Relaxed point defects in MgB9N (R-3m)

Each is one defect in a periodic cell, named by the atoms that it adds and removes. Nearby atoms may have rearranged, and its site needn't be the most stable one. Unless it was free, the lattice is the bulk crystal's, which may come from another functional.

One N vacancy (B108Mg12N11), relaxed in r2SCAN:
131
Lattice="-2.7389 -7.9065 6.6625 -10.9556 -6.3252 13.325 -8.2167 -1.5813 -6.6625" pbc="T T T"
B -10.08 -3.655 -2.62
B -5.479 -2.155 -2.619
B -8.208 -5.727 -1.362
B -9.1 -4.178 -1.354
B -7.322 -4.177 -1.351
N -10.947 -6.313 -0.666
N -2.751 -1.58 -0.65
B -10.951 -7.801 -0.327
B -12.238 -5.585 -0.322
B -9.668 -5.566 -0.327
B -6.755 -5.567 -0.323
B -8.212 -3.039 -0.283
B -1.457 -0.837 -0.318
B -8.21 -6.404 0.307
B -9.678 -3.887 0.331
B -6.749 -3.886 0.337
B -4.19 -3.905 0.333
N -5.474 -3.164 0.682
B -10.951 -8.457 1.345
B -9.1 -5.242 1.349
B -11.836 -9.992 1.35
B -12.808 -5.261 1.351
B -7.329 -5.242 1.351
B -8.215 -3.697 1.365
B -12.819 -10.555 2.604
B -10.948 -7.332 2.602
B -11.826 -5.821 2.61
B -10.078 -5.81 2.611
B -6.358 -5.822 2.61
B -4.614 -5.823 2.62
B -2.737 -2.586 2.612
Mg -13.678 -7.906 2.732
Mg -8.22 -7.917 2.725
Mg -5.464 -3.176 2.784
Mg -8.217 -4.738 3.924
Mg -2.75 -4.746 3.901
B -13.685 -10.06 4.044
Mg -10.958 -9.484 3.965
B -11.816 -6.833 4.041
B -10.085 -6.829 4.044
B -6.376 -6.846 4.046
B -15.537 -6.83 4.051
B -4.621 -6.837 4.056
B -10.953 -5.315 4.056
B -5.493 -5.327 4.059
B -3.608 -2.084 4.054
B -13.643 -8.955 5.312
B -8.266 -8.959 5.315
B -14.54 -7.411 5.303
B -12.754 -7.416 5.312
B -9.153 -7.419 5.316
B -7.369 -7.417 5.307
B -3.626 -7.393 5.308
B -5.481 -4.189 5.311
B -4.59 -2.653 5.312
N -16.418 -9.487 6.006
N -8.224 -4.754 6.012
B -16.429 -10.972 6.345
B -15.129 -8.755 6.341
B -6.781 -8.757 6.346
B -17.709 -8.742 6.341
B -13.675 -6.229 6.34
B -8.235 -6.236 6.347
B -6.935 -4.008 6.346
B -12.205 -8.755 6.381
B -9.706 -8.76 6.382
B -14.981 -11.815 6.987
B -13.679 -9.602 6.997
B -8.233 -9.604 7.002
B -15.128 -7.07 6.97
B -12.217 -7.062 7
B -9.694 -7.066 7.002
B -6.782 -7.077 6.978
B -4.196 -7.064 6.976
B -5.482 -4.848 6.979
N -13.696 -11.072 7.336
N -10.955 -6.318 7.346
N -5.492 -6.335 7.306
B -17.318 -13.164 8.014
B -16.433 -11.631 8.016
B -18.28 -8.41 8.01
B -14.565 -8.421 8.014
B -12.785 -8.428 8.029
B -9.128 -8.43 8.032
B -7.347 -8.425 8.019
B -13.681 -6.888 8.013
B -8.232 -6.891 8.021
B -18.291 -13.729 9.271
B -16.432 -10.496 9.272
B -10.96 -10.495 9.297
B -17.301 -8.977 9.263
B -15.55 -8.981 9.275
B -11.827 -8.986 9.298
B -10.088 -8.985 9.298
B -6.355 -8.983 9.275
B -8.218 -5.753 9.28
Mg -19.165 -11.073 9.401
Mg -13.691 -11.073 9.438
Mg -10.943 -6.311 9.449
Mg -16.436 -12.644 10.562
Mg -13.693 -7.895 10.586
Mg -8.23 -7.9 10.579
B -19.152 -13.209 10.714
B -17.303 -9.982 10.702
B -15.56 -9.989 10.718
B -11.83 -9.994 10.734
B -10.085 -9.993 10.732
B -10.955 -8.48 10.731
B -9.073 -5.24 10.726
B -13.696 -12.094 11.983
B -14.584 -10.557 11.982
B -12.813 -10.56 11.984
B -9.102 -10.56 11.979
B -10.953 -7.345 11.976
B -10.067 -5.81 11.969
N -16.43 -12.649 12.665
B -15.147 -11.908 13.013
B -12.242 -11.91 13.015
B -13.697 -9.389 13.013
B -20.449 -14.965 13.634
B -9.671 -10.23 13.646
B -10.952 -8.002 13.645
B -13.695 -12.743 13.66
B -12.239 -10.227 13.651
N -19.154 -14.221 13.955
N -10.954 -9.485 13.98
B -14.581 -11.579 14.691
B -12.806 -11.578 14.689
B -13.692 -10.045 14.686
B -16.439 -13.663 15.934
B -11.819 -12.144 15.944
